Relaxed point defects in Sr3Zr2O7 (Cmc21)

Each is one defect in a periodic cell, named by the atoms that it adds and removes. Nearby atoms may have rearranged, and its site needn't be the most stable one. Unless it was free, the lattice is the bulk crystal's, which may come from another functional.

O in place of one Zr atom (O57Sr24Zr15, charge -3, atomic moments summing to 0.9 μB), loosely relaxed in r2SCAN:
96
Lattice="0 11.653 0 0 0 11.6532 10.4621 2.9132 5.8266" pbc="T T T"
O 0.049 7.666 0.097
O 1.806 5.596 1.253
O 1.702 11.266 1.312
O 2.364 8.448 1.719
O 2.337 2.734 1.786
Sr 0.276 1.397 2.331
Zr 2.039 4.337 2.926
Zr 2.08 10.172 2.906
O 4.113 4.685 2.974
O 4.104 10.605 3.004
Sr 3.949 7.165 3.097
Sr 3.91 1.453 3.201
O 1.699 6.043 4.143
O 1.732 11.864 4.174
O 7.877 6.008 4.492
O 2.217 3.14 4.639
O 2.254 8.953 4.648
O 6.244 3.849 5.593
Sr -0.001 10.21 5.627
O 4.111 6.918 5.668
O 6.347 9.951 5.709
O 4.054 1.17 5.805
Zr 1.926 1.466 5.847
Zr 8.27 4.399 5.828
O 10.187 4.908 5.816
Zr 2.041 7.276 5.824
Zr 8.443 10.205 5.815
Sr 3.925 4.405 5.924
Sr 3.923 10.312 5.886
Sr 6.502 13.1 5.927
Sr 6.475 7.438 5.983
O 1.686 5.595 6.993
O 1.764 11.394 7.037
O 8.694 2.727 7.064
O 8.68 8.511 7.05
O 2.198 2.705 7.484
O 7.862 5.636 7.46
O 2.296 8.391 7.529
O 8.19 11.428 7.482
O 4.154 10.52 8.441
O 4.12 4.742 8.497
O 6.325 13.4 8.548
O 6.308 7.744 8.618
Sr 10.45 10.175 8.563
Sr 3.859 1.371 8.678
Zr 2.072 4.401 8.731
Zr 8.34 7.241 8.721
Zr 2.102 10.144 8.703
Zr 8.413 13.119 8.701
O 10.398 6.837 8.771
O 0.035 9.727 8.84
Sr 3.964 7.219 8.91
Sr 6.5 10.195 8.869
O 10.441 12.671 8.886
Sr 6.459 4.238 8.978
Sr 0.314 1.589 9.219
O 1.757 6.088 9.941
O 8.656 8.904 9.991
O 1.971 11.653 9.974
O 8.594 3.041 10.057
O 2.22 3.193 10.265
O 8.135 11.809 10.332
O 8.019 6.022 10.378
O 2.483 8.904 10.412
O 4.411 1.395 11.034
Sr 0.115 4.367 11.504
O 4.131 6.707 11.511
Sr 10.421 7.315 11.478
O 6.251 9.961 11.541
Sr 0.07 10.276 11.46
O 6.312 3.962 11.578
Zr 8.348 10.194 11.635
Zr 8.371 4.417 11.691
Zr 2.161 7.27 11.661
O 10.417 10.595 11.732
Sr 3.694 10.695 11.678
Sr 3.838 4.099 11.846
O 10.381 4.814 11.754
Sr 6.426 7.398 11.811
Sr 6.759 13.2 11.794
O 4.308 1.476 12.391
O 8.632 2.72 12.92
O 8.623 8.56 12.886
O 7.966 5.705 13.251
O 8.161 11.494 13.267
O 6.265 7.774 14.399
Sr 10.443 10.124 14.367
Zr 8.311 7.276 14.567
Zr 8.461 13.126 14.598
O 6.379 13.355 14.625
Sr 6.502 4.227 14.687
O 10.37 6.981 14.667
Sr 6.49 10.222 14.677
O 8.731 3.121 15.814
O 8.616 8.953 15.803
O 8.244 11.859 16.236

O in place of one Zr atom (O57Sr24Zr15, charge -5, atomic moments summing to 0.9 μB), loosely relaxed in r2SCAN:
96
Lattice="0 11.653 0 0 0 11.6532 10.4621 2.9132 5.8266" pbc="T T T"
O 0.019 7.641 0.067
O 1.807 5.578 1.215
O 1.76 11.276 1.295
O 2.477 2.734 1.842
O 2.262 8.407 1.759
Sr 0.349 1.448 2.293
Zr 2.093 4.366 2.907
Zr 2.022 10.159 2.901
Sr 3.931 7.285 3.148
Sr 3.951 1.366 3.189
O 4.115 4.801 3.162
O 4.063 10.287 3.381
O 1.696 6.092 4.131
O 1.72 11.905 4.122
O 7.932 6.035 4.483
O 8.169 11.862 4.563
O 2.161 3.192 4.665
O 2.112 8.994 4.693
O 6.273 3.969 5.62
O 4.087 7.009 5.696
O 4.064 1.148 5.76
Zr 1.952 1.478 5.832
Zr 8.334 4.409 5.833
O 10.224 5.005 5.81
Zr 1.979 7.301 5.817
O 6.341 9.897 5.832
Zr 8.409 10.228 5.816
Sr 3.916 4.464 5.867
Sr 3.902 10.263 5.902
Sr 6.486 13.191 5.864
Sr 6.491 7.4 6.015
O 1.657 5.591 6.95
O 8.781 2.734 7.016
O 8.679 8.519 7.044
O 1.77 11.358 6.97
O 2.237 2.719 7.474
O 7.912 5.637 7.47
O 8.208 11.444 7.484
O 2.251 8.387 7.554
O 6.368 1.874 8.353
O 4.11 4.794 8.506
Sr 10.461 10.181 8.515
O 4.119 10.5 8.519
O 6.332 7.7 8.608
Sr 3.915 1.408 8.744
Zr 2.07 4.448 8.682
Zr 8.392 7.246 8.724
Zr 2.04 10.166 8.671
Zr 8.372 13.163 8.696
O 10.44 6.849 8.752
Sr 6.5 10.163 8.809
Sr 3.956 7.291 8.924
O 10.426 12.681 8.879
Sr 6.455 4.293 8.99
Sr 0.285 1.681 9.186
O 1.742 6.135 9.897
O 8.742 8.935 9.938
O 1.836 11.69 9.913
O 8.616 3.13 9.973
O 2.047 3.257 10.229
O 8.073 6.049 10.391
O 2.38 8.947 10.417
O 8.071 11.896 10.351
O 4.474 1.542 10.981
O 6.328 9.794 11.305
Sr 0.083 4.47 11.428
O 4.12 6.793 11.448
Sr 0.107 10.261 11.427
Sr 3.705 10.934 11.443
Sr 10.4 13.127 11.433
Sr 10.401 7.279 11.466
O 6.325 4.024 11.624
Zr 2.17 7.283 11.641
Zr 8.302 10.205 11.589
Sr 3.807 3.782 11.71
Zr 8.368 4.371 11.682
O 10.397 4.78 11.8
Sr 6.422 7.352 11.79
O 10.38 10.615 11.754
Sr 6.534 13.099 11.95
O 8.63 2.676 12.872
O 8.581 8.573 12.854
O 8.026 5.697 13.252
O 4.993 11.533 13.329
O 8.117 11.468 13.29
Sr 10.389 10.142 14.349
O 6.257 7.716 14.365
Zr 8.312 7.296 14.531
O 10.36 7.071 14.572
Zr 8.428 13.159 14.58
O 6.405 1.928 14.709
Sr 6.488 4.36 14.71
Sr 6.467 10.176 14.673
O 10.449 12.627 14.651
O 8.787 3.139 15.819
O 8.595 8.958 15.805

O in place of one Zr atom (O57Sr24Zr15, charge +1, atomic moments summing to 0.9 μB), loosely relaxed in r2SCAN:
96
Lattice="0 11.653 0 0 0 11.6532 10.4621 2.9132 5.8266" pbc="T T T"
O 0.022 7.724 0.041
O 1.745 5.685 1.311
O 1.799 11.316 1.333
O 2.442 2.837 1.622
O 2.364 8.478 1.708
Sr 0.196 1.383 2.458
Zr 2.016 4.378 2.918
O 4.103 4.72 2.862
Zr 2.057 10.174 2.916
O 4.142 10.548 2.904
Sr 3.881 1.4 3.057
Sr 3.968 7.227 3.112
O 0.003 9.76 3.081
O 1.735 6.01 4.225
O 1.785 11.834 4.202
O 2.252 3.115 4.572
O 7.98 6.03 4.56
O 2.356 8.91 4.648
O 6.296 3.946 5.731
O 6.353 9.895 5.678
O 4.114 1.204 5.804
Zr 1.993 1.474 5.809
Zr 8.323 4.413 5.825
O 10.319 4.849 5.849
O 4.102 6.879 5.803
Zr 2.056 7.297 5.828
Zr 8.405 10.226 5.832
Sr 3.937 4.393 5.932
O 0.013 7.706 5.94
Sr 3.978 10.34 5.862
Sr 6.487 7.398 6.017
Sr 6.568 13.149 5.964
O 8.71 2.737 7.081
O 1.687 5.599 7.124
O 8.67 8.573 7.108
O 1.824 11.456 7.105
O 2.215 2.71 7.488
O 7.993 5.66 7.467
O 8.172 11.459 7.489
O 2.258 8.454 7.591
Sr 3.996 1.356 8.517
O 4.162 10.518 8.525
O 6.361 1.785 8.634
Zr 1.993 4.388 8.649
Sr 10.433 10.178 8.584
O 4.06 4.636 8.67
Zr 8.356 7.258 8.742
O 6.322 7.688 8.684
Zr 2.16 10.119 8.689
Zr 8.424 13.126 8.738
O 10.437 6.843 8.757
Sr 6.492 4.27 8.907
Sr 3.979 7.155 8.912
O 0.061 10.014 8.903
Sr 6.54 10.168 8.908
O 0.005 3.891 9.007
O 8.68 3.128 9.988
O 8.687 8.919 10.034
O 1.942 12.039 9.974
O 1.809 5.872 10.11
O 2.719 2.699 10.365
O 8.107 6.054 10.422
O 2.338 8.977 10.423
O 8.153 11.862 10.411
O 2.659 1.466 11.035
O 4.001 12.704 11.209
O 4.128 6.938 11.525
Sr 10.399 7.287 11.456
Sr 0.072 10.351 11.485
Sr 10.449 13.154 11.491
O 6.304 3.989 11.57
Zr 8.377 4.39 11.642
O 6.327 9.956 11.638
Zr 2.07 7.298 11.687
Zr 8.417 10.215 11.677
Sr 3.912 4.453 11.833
O 10.428 4.752 11.809
Sr 6.511 7.4 11.817
Sr 6.568 13.183 11.773
Sr 3.873 10.223 11.908
O 8.634 2.697 12.876
O 8.718 8.542 12.935
O 8.153 5.626 13.322
O 8.278 11.446 13.351
O 6.338 7.679 14.425
O 6.308 13.397 14.373
Sr 10.432 4.335 14.467
Sr 10.428 10.245 14.477
Zr 8.372 7.272 14.591
Zr 8.384 13.128 14.569
Sr 6.509 4.29 14.671
Sr 6.542 10.173 14.683
O 8.578 3.14 15.803
O 8.704 8.924 15.845
O 8.177 11.859 16.197
Sr 10.441 7.316 17.39

Sr in place of one O atom (O55Sr25Zr16, charge +2), relaxed in r2SCAN:
96
Lattice="0 11.653 0 0 0 11.6532 10.4621 2.9132 5.8266" pbc="T T T"
O 1.801 5.583 1.276
O 1.799 11.416 1.283
O 2.209 2.658 1.674
O 2.173 8.408 1.751
Sr 3.838 12.636 2.529
Sr 0.018 1.418 2.714
O 4.206 4.704 2.735
O 4.125 10.236 2.671
Sr -0.001 7.218 2.785
Zr 2.104 4.332 2.931
Zr 2.042 10.084 2.928
O 0.048 3.967 3.069
Sr 3.959 7.232 3.058
O 0.003 9.776 3.08
O 1.947 11.847 4.14
O 1.825 5.987 4.222
Sr 5.066 3 4.29
O 7.994 5.964 4.52
O 2.631 3.131 4.6
O 2.286 8.948 4.639
O 8.108 11.898 4.593
O 0.097 1.86 5.712
Zr 2.091 1.476 5.775
Zr 8.301 4.355 5.814
O 6.341 9.835 5.755
Sr 0.022 10.182 5.76
Zr 8.394 10.186 5.847
O 10.391 4.649 5.857
O 4.102 7.01 5.869
Zr 2.02 7.298 5.858
O 10.421 10.612 5.928
Sr 6.514 7.339 6.03
Sr 3.944 10.133 6.036
O 6.232 3.969 6.119
Sr 6.633 12.96 6.303
Sr 3.815 4.623 6.372
O 8.653 2.677 7.094
O 8.719 8.562 7.11
O 1.888 11.502 7.068
O 1.713 5.66 7.189
O 8.207 5.674 7.43
O 2.268 2.75 7.479
O 2.232 8.554 7.522
O 8.136 11.432 7.54
O 6.349 7.626 8.647
Zr 8.407 7.281 8.749
Sr 6.524 4.311 8.811
O 4.076 4.752 8.818
Zr 2.038 10.194 8.755
O 4.096 10.473 8.75
Zr 8.44 13.077 8.816
O 6.35 13.407 8.834
Sr 3.904 1.381 8.913
Zr 1.977 4.345 8.85
Sr 3.92 7.278 8.932
Sr 6.511 10.112 8.939
O 8.707 3.137 9.953
O 8.694 8.91 10.05
O 1.734 11.867 9.972
O 1.709 6.003 10.064
O 8.134 6.012 10.331
O 2.338 3.084 10.447
O 2.161 8.951 10.418
O 8.207 11.887 10.474
Zr 8.487 4.398 11.546
O 4.089 7.057 11.541
Sr 10.41 7.334 11.537
O 6.349 9.82 11.505
Zr 2.007 1.429 11.617
O 4.081 12.679 11.628
O 6.394 4.169 11.666
Sr 3.94 4.507 11.715
Zr 2.012 7.276 11.683
Sr 6.535 7.349 11.736
Sr 3.95 10.128 11.712
Zr 8.374 10.215 11.693
Sr 6.491 13.226 11.689
O 10.447 10.598 11.782
O 8.67 2.804 12.913
O 8.724 8.617 12.995
O 8.468 5.765 13.152
O 8.064 11.464 13.335
O 6.218 1.856 14.249
Sr 6.707 4.576 14.172
O 6.369 7.481 14.343
Sr 10.428 4.313 14.396
Sr 10.449 10.237 14.458
Zr 8.29 13.114 14.55
Zr 8.431 7.302 14.595
O 10.379 12.846 14.601
Sr 6.511 10.056 14.719
O 10.445 6.81 14.865
O 8.371 3.164 15.768
O 8.654 8.938 15.846
Sr 10.434 13.117 17.319
Sr 10.447 7.228 17.442

Sr in place of one O atom (O55Sr25Zr16, charge +4), loosely relaxed in r2SCAN:
96
Lattice="0 11.653 0 0 0 11.6532 10.4621 2.9132 5.8266" pbc="T T T"
O 0.001 7.563 0.141
O 1.748 11.5 1.202
O 1.915 5.737 1.308
O 2.348 2.628 1.562
O 2.373 8.567 1.667
O 0 3.97 2.741
O 4.118 4.682 2.723
O 4.138 10.604 2.767
Zr 2.087 4.334 2.856
Sr 0.018 7.332 2.891
O 0.001 9.875 2.947
Zr 2.105 10.212 2.903
Sr 3.926 7.171 3.096
Sr 4.041 1.451 3.195
O 1.82 11.823 4.169
O 1.814 5.904 4.252
O 2.328 3.054 4.478
O 2.283 8.896 4.53
O 8.095 5.92 4.649
O 8.235 11.957 4.621
O 6.295 10.001 5.623
O 6.021 3.732 5.651
Sr 0.009 10.163 5.655
Zr 2.079 1.458 5.777
O 4.114 6.949 5.822
Zr 8.325 10.287 5.837
O 4.077 12.715 5.813
Zr 7.846 4.205 5.863
Zr 2.065 7.292 5.862
Sr 6.498 7.475 5.915
O 0.019 7.653 5.86
Sr 3.766 4.459 5.965
Sr 3.883 10.211 5.986
Sr 6.415 12.916 6.046
O 8.722 2.78 7.041
O 8.531 8.631 7.114
O 1.744 11.486 7.082
O 1.718 5.65 7.193
O 2.159 2.757 7.432
O 8.109 5.548 7.387
O 2.252 8.583 7.512
O 8.089 11.472 7.489
Sr -0.001 1.25 8.126
O 6.344 1.856 8.567
Sr 0.005 7.34 8.589
O 6.326 7.596 8.592
O 4.103 10.594 8.611
Sr 3.963 1.442 8.688
O 4.056 4.632 8.747
Zr 8.362 7.266 8.687
Zr 8.378 13.106 8.727
Zr 2.026 4.342 8.806
Sr 10.438 4.324 8.807
Sr 3.935 7.193 8.805
O 0.012 9.899 8.829
Zr 2.077 10.24 8.774
Sr 6.45 4.322 8.997
Sr 6.513 10.116 8.95
O 8.578 3.064 10.027
O 8.721 8.831 10.047
O 1.783 6.018 10.066
O 1.615 12.032 10.054
O 8.14 5.976 10.302
O 8.186 11.793 10.354
O 2.332 3.002 10.482
O 2.248 9.06 10.455
O 4.428 12.468 11.438
O 10.448 4.724 11.503
O 4.172 7.086 11.474
Sr 10.458 7.326 11.452
Sr 0.006 10.152 11.541
Zr 8.362 4.399 11.61
O 6.428 9.753 11.617
Zr 2.605 1.281 11.695
O 6.313 4.101 11.667
Sr 3.912 4.566 11.73
Zr 2.142 7.392 11.661
Zr 8.429 10.172 11.686
Sr 6.594 7.305 11.795
Sr 6.676 13.182 11.804
Sr 4.098 10 11.878
O 8.703 2.765 12.916
O 8.777 8.545 13.011
O 8.296 5.669 13.268
O 8.223 11.498 13.322
O 6.398 1.846 14.461
Sr 6.488 4.333 14.475
O 6.369 7.557 14.529
Zr 8.402 7.261 14.628
Zr 8.419 13.145 14.606
Sr 6.536 10.124 14.66
O 10.451 6.698 15.023
O 8.857 3.288 15.892
O 8.677 8.937 15.875
Sr 10.454 5.128 16.739
Sr 10.461 7.972 17.464

Sr in place of one O atom (O55Sr25Zr16, charge +3, atomic moments summing to 0.3 μB), loosely relaxed in r2SCAN:
96
Lattice="0 11.653 0 0 0 11.6532 10.4621 2.9132 5.8266" pbc="T T T"
O 1.827 5.594 1.315
O 1.791 11.435 1.292
O 2.171 2.674 1.647
O 2.189 8.441 1.726
Sr 3.812 12.666 2.497
Sr 0.001 1.416 2.699
O 4.135 10.267 2.694
O 4.226 4.678 2.761
Sr 0.011 7.228 2.799
Zr 2.102 4.316 2.941
Zr 2.053 10.094 2.939
Sr 3.952 7.221 3.043
O 0.058 3.957 3.108
O 0.012 9.808 3.091
O 2.023 11.849 4.162
Sr 5.106 2.995 4.275
O 1.862 5.938 4.265
O 7.977 5.952 4.509
O 2.725 3.042 4.569
O 2.27 8.918 4.617
O 8.147 11.898 4.6
O 0.091 1.87 5.702
Zr 2.011 1.491 5.787
Zr 8.275 4.352 5.82
O 10.366 4.633 5.796
O 6.337 9.914 5.778
Sr 0.003 10.162 5.791
O 4.107 7.079 5.903
Zr 2.004 7.293 5.865
Zr 8.413 10.183 5.855
O 10.437 10.594 5.92
Sr 6.529 7.376 6.022
Sr 3.92 10.062 6.042
O 6.204 3.934 6.152
Sr 3.812 4.676 6.33
Sr 6.674 12.935 6.307
O 1.914 11.508 7.049
O 8.65 2.665 7.082
O 8.732 8.556 7.109
O 1.705 5.659 7.195
O 2.381 2.749 7.439
O 8.211 5.666 7.431
O 2.205 8.564 7.513
O 8.184 11.434 7.546
O 6.359 7.643 8.635
O 4.098 10.49 8.702
Zr 1.994 4.344 8.835
Sr 6.507 4.304 8.797
O 4.077 4.771 8.799
Zr 8.402 7.282 8.751
Zr 2.042 10.199 8.756
Zr 8.446 13.082 8.826
O 6.343 13.378 8.792
Sr 3.929 7.283 8.915
Sr 6.512 10.129 8.924
Sr 3.905 1.38 8.97
O 8.699 3.153 9.946
O 1.741 11.864 9.966
O 1.714 5.97 10.084
O 8.695 8.911 10.052
O 8.118 6.016 10.334
O 2.343 3.068 10.423
O 2.176 8.94 10.402
O 8.215 11.904 10.484
Zr 8.448 4.398 11.542
O 4.096 7.051 11.54
O 6.341 9.842 11.5
Zr 1.981 1.427 11.608
Sr 0.003 4.325 11.603
Sr 10.362 7.363 11.555
O 4.065 12.687 11.618
O 6.383 4.149 11.663
Sr 3.933 4.505 11.709
Zr 2.028 7.271 11.682
Sr 6.529 7.365 11.737
Sr 3.943 10.124 11.736
Zr 8.363 10.22 11.689
Sr 6.485 13.203 11.712
O 10.442 10.58 11.77
O 8.651 2.818 12.924
O 8.699 8.633 13.007
O 8.463 5.774 13.137
O 8.09 11.472 13.331
Sr 6.708 4.6 14.166
O 6.196 1.773 14.267
O 6.365 7.48 14.346
Sr 10.372 4.295 14.469
Sr 10.448 10.242 14.475
Zr 8.428 7.302 14.595
O 10.379 12.886 14.6
Zr 8.289 13.11 14.557
Sr 6.522 10.063 14.703
O 10.453 6.801 14.828
O 8.265 3.167 15.764
O 8.644 8.922 15.864
Sr 10.448 13.093 17.347

Sr in place of one O atom (O55Sr25Zr16, charge +1, atomic moments summing to 0.5 μB), loosely relaxed in r2SCAN:
96
Lattice="0 11.653 0 0 0 11.6532 10.4621 2.9132 5.8266" pbc="T T T"
O 1.796 5.592 1.277
O 1.796 11.411 1.27
O 2.205 2.671 1.654
O 2.171 8.403 1.743
Sr 3.836 12.639 2.531
O 4.115 10.226 2.641
Sr 0.026 1.425 2.734
O 4.204 4.695 2.719
Sr 0.007 7.212 2.784
Zr 2.12 4.33 2.93
Zr 2.039 10.09 2.924
O 0.055 3.976 3.075
Sr 3.955 7.233 3.055
O 1.905 11.822 4.123
O 1.837 5.98 4.228
Sr 5.064 2.956 4.343
O 7.985 5.971 4.526
O 2.631 3.11 4.565
O 2.311 8.93 4.624
O 8.097 11.901 4.591
O 0.106 1.85 5.701
Sr 0.038 10.204 5.739
Zr 2.161 1.462 5.774
Zr 8.305 4.352 5.814
O 6.344 9.808 5.781
Zr 8.388 10.192 5.849
O 10.399 4.65 5.858
O 4.106 6.996 5.89
Zr 2.031 7.293 5.862
O 10.416 10.619 5.927
Sr 6.51 7.32 6.047
Sr 3.96 10.142 6.032
O 6.261 4.004 6.134
Sr 6.584 12.95 6.319
Sr 3.799 4.579 6.382
O 8.661 2.67 7.092
O 8.729 8.56 7.109
O 1.91 11.482 7.061
O 1.705 5.664 7.194
O 8.23 5.671 7.442
O 2.143 2.769 7.508
O 2.232 8.548 7.525
O 8.119 11.428 7.541
O 6.353 7.619 8.658
Sr 6.527 4.308 8.809
O 4.071 4.735 8.831
Zr 8.417 7.283 8.752
Zr 2.041 10.196 8.752
O 4.099 10.471 8.759
Zr 8.435 13.075 8.806
Sr 3.889 1.407 8.891
Zr 1.958 4.349 8.851
Sr 3.919 7.261 8.918
Sr 6.511 10.11 8.941
O 10.457 12.667 8.904
O 6.346 13.411 8.86
O 8.701 3.137 9.948
O 8.701 8.917 10.046
O 1.728 11.872 9.96
O 1.695 6.018 10.064
O 8.15 6.024 10.342
O 2.168 8.955 10.42
O 2.33 3.09 10.45
O 8.207 11.885 10.474
Zr 8.515 4.401 11.549
O 4.091 7.05 11.528
Sr 10.422 7.311 11.543
O 6.354 9.812 11.497
Zr 2.013 1.427 11.615
O 4.086 12.685 11.611
O 6.401 4.177 11.657
Sr 3.945 4.505 11.714
Zr 2.012 7.279 11.681
Sr 6.539 7.341 11.749
Sr 3.955 10.136 11.712
Zr 8.379 10.218 11.697
Sr 6.493 13.243 11.673
O 10.453 10.607 11.777
O 8.697 2.803 12.904
O 8.733 8.606 12.984
O 8.461 5.763 13.167
O 8.066 11.457 13.342
O 6.244 1.907 14.199
Sr 6.695 4.55 14.176
O 6.355 7.502 14.349
Sr 10.452 4.343 14.367
Sr 10.441 10.241 14.456
Zr 8.285 13.123 14.545
Zr 8.416 7.309 14.602
O 10.381 12.839 14.61
Sr 6.488 10.094 14.75
O 10.419 6.836 14.906
O 8.38 3.169 15.765
O 8.634 8.958 15.838
Sr 10.426 13.125 17.306
Sr 10.454 7.224 17.453

Sr in place of one Zr atom (O56Sr25Zr15, charge -2), loosely relaxed in r2SCAN:
96
Lattice="0 11.653 0 0 0 11.6532 10.4621 2.9132 5.8266" pbc="T T T"
O 1.792 5.61 1.238
O 1.638 11.234 1.295
O 2.282 8.443 1.732
O 2.6 2.791 1.859
Sr 0.035 1.414 2.711
Sr 0.009 7.247 2.742
O 4.123 10.476 2.841
Zr 2.093 4.368 2.948
Zr 2.029 10.167 2.918
O 0.001 3.959 2.981
O 4.155 4.867 2.981
Sr 3.987 1.33 3.148
Sr 3.957 7.296 3.136
O 1.781 11.887 4.134
O 1.737 6.073 4.166
O 8.048 6.022 4.542
O 2.272 8.972 4.644
O 8.118 11.858 4.569
O 2.27 3.178 4.667
Sr 0.005 4.379 5.635
O 6.307 3.983 5.684
O 4.115 7.011 5.714
O 6.341 9.815 5.67
O 4.132 12.737 5.697
Zr 2.081 1.461 5.844
Zr 2.034 7.291 5.839
Zr 8.38 10.203 5.829
O 0 1.846 5.911
Zr 8.398 4.403 5.851
Sr 3.957 4.508 5.917
O 10.451 10.586 5.921
Sr 6.506 7.336 6.022
Sr 3.944 10.23 5.967
Sr 6.512 13.197 5.986
O 10.292 4.977 6.064
O 1.704 5.604 7.015
O 1.782 11.376 6.974
O 8.701 2.704 7.08
O 8.688 8.522 7.055
O 2.307 2.648 7.538
O 7.958 5.639 7.503
O 2.25 8.442 7.532
O 8.114 11.433 7.484
O 4.151 4.88 8.411
Sr 0.015 7.223 8.539
O 4.112 10.464 8.53
O 6.331 1.827 8.566
Zr 2.143 4.384 8.726
Zr 8.383 7.273 8.735
O 6.346 7.715 8.66
Zr 2.044 10.177 8.715
Zr 8.383 13.094 8.737
Sr 3.952 1.324 8.949
O 0.019 3.968 8.88
Sr 6.448 4.296 8.897
Sr 3.953 7.292 8.899
O 10.415 12.649 8.934
Sr 6.491 10.173 8.957
O 1.621 11.802 9.765
O 1.775 6.105 9.94
O 8.672 3.104 9.991
O 8.71 8.937 9.98
O 2.596 3.375 10.359
O 8.157 6.039 10.4
O 2.307 8.983 10.438
O 8.062 11.824 10.377
O 4.441 12.465 11.314
Sr 0.014 10.225 11.419
O 6.341 4.062 11.538
Sr 0.045 4.451 11.467
O 4.132 6.955 11.535
O 6.352 9.725 11.549
Sr 10.453 13.113 11.494
Sr 2.135 1.468 11.64
Zr 8.397 4.377 11.643
Zr 2.075 7.296 11.653
Zr 8.374 10.186 11.652
O 10.42 10.617 11.743
Sr 6.528 7.306 11.829
Sr 6.567 13.193 11.814
Sr 3.973 10.208 11.857
Sr 3.976 4.474 11.964
O 8.712 2.743 12.924
O 8.718 8.537 12.91
O 8.154 5.624 13.307
O 8.068 11.46 13.286
Sr 10.447 4.364 14.354
O 6.354 7.656 14.414
O 6.341 1.846 14.472
Zr 8.411 7.271 14.575
O 10.42 12.624 14.593
Zr 8.392 13.102 14.564
Sr 6.53 10.112 14.719
Sr 6.524 4.332 14.769
O 8.709 3.106 15.83
O 8.692 8.942 15.811

Sr in place of one Zr atom (O56Sr25Zr15, charge -1, atomic moments summing to 0.8 μB), loosely relaxed in r2SCAN:
96
Lattice="0 11.653 0 0 0 11.6532 10.4621 2.9132 5.8266" pbc="T T T"
O 1.786 5.607 1.235
O 1.674 11.23 1.278
O 2.279 8.45 1.725
O 2.714 2.839 1.797
Sr 0.013 7.249 2.755
O 4.114 10.473 2.841
Zr 2.112 4.362 2.938
Zr 2.019 10.171 2.928
O 0.015 3.947 2.969
O 4.161 4.907 3.005
Sr 3.99 1.339 3.174
Sr 3.965 7.318 3.156
O 1.77 11.888 4.123
O 1.743 6.06 4.167
O 2.287 3.148 4.628
O 8.062 6.024 4.56
O 2.256 8.968 4.638
O 8.119 11.863 4.578
Sr 0.018 4.378 5.637
O 6.325 3.973 5.694
O 4.111 7.027 5.725
O 6.338 9.819 5.681
Sr -0.001 10.198 5.675
O 4.122 12.725 5.72
Zr 2.069 1.455 5.826
Zr 8.368 4.39 5.842
Zr 2.034 7.289 5.837
Zr 8.373 10.208 5.833
Sr 3.953 4.517 5.887
O 10.443 10.579 5.926
Sr 6.504 7.339 6.019
Sr 3.938 10.21 5.964
Sr 6.504 13.166 5.997
O 10.323 4.965 6.067
O 1.711 5.603 7.022
O 1.784 11.386 6.98
O 8.69 2.707 7.082
O 8.679 8.534 7.071
O 2.286 2.67 7.494
O 8.009 5.62 7.503
O 2.247 8.45 7.527
O 8.105 11.437 7.489
O 4.152 4.906 8.37
O 4.109 10.462 8.55
O 6.313 1.82 8.596
Sr 10.442 4.319 8.577
Sr 0.026 7.229 8.553
Zr 2.158 4.376 8.725
Zr 8.394 7.271 8.739
O 6.356 7.693 8.653
Zr 2.039 10.177 8.715
Zr 8.375 13.091 8.739
Sr 3.914 1.342 8.842
O 0.034 3.957 8.911
Sr 6.435 4.31 8.903
Sr 3.958 7.3 8.896
Sr 6.49 10.158 8.943
O 10.407 12.663 8.928
O 1.658 11.822 9.762
O 8.645 3.1 9.999
O 1.79 6.058 9.97
O 8.697 8.932 9.994
O 2.755 3.279 10.271
O 8.15 6.039 10.399
O 2.263 8.967 10.429
O 8.064 11.835 10.39
O 4.394 12.43 11.346
Sr 0.008 10.214 11.431
O 4.125 7.014 11.55
Sr 2.094 1.489 11.646
O 6.337 4.044 11.562
Zr 8.394 4.391 11.645
O 6.327 9.783 11.556
O 10.454 4.749 11.718
Zr 2.053 7.288 11.66
Zr 8.385 10.198 11.66
O 10.417 10.616 11.747
Sr 6.531 7.326 11.824
Sr 6.607 13.212 11.827
Sr 3.98 4.51 11.935
Sr 3.921 10.069 11.893
O 8.681 2.728 12.91
O 8.709 8.54 12.913
O 8.167 5.627 13.311
O 8.076 11.468 13.292
Sr 10.447 4.358 14.34
O 6.368 7.661 14.416
O 6.339 1.847 14.453
Zr 8.418 7.27 14.583
O 10.417 12.644 14.592
Zr 8.391 13.103 14.581
Sr 6.513 4.342 14.744
Sr 6.523 10.122 14.725
O 8.718 3.12 15.829
O 8.698 8.942 15.82
Sr 10.46 7.396 17.304
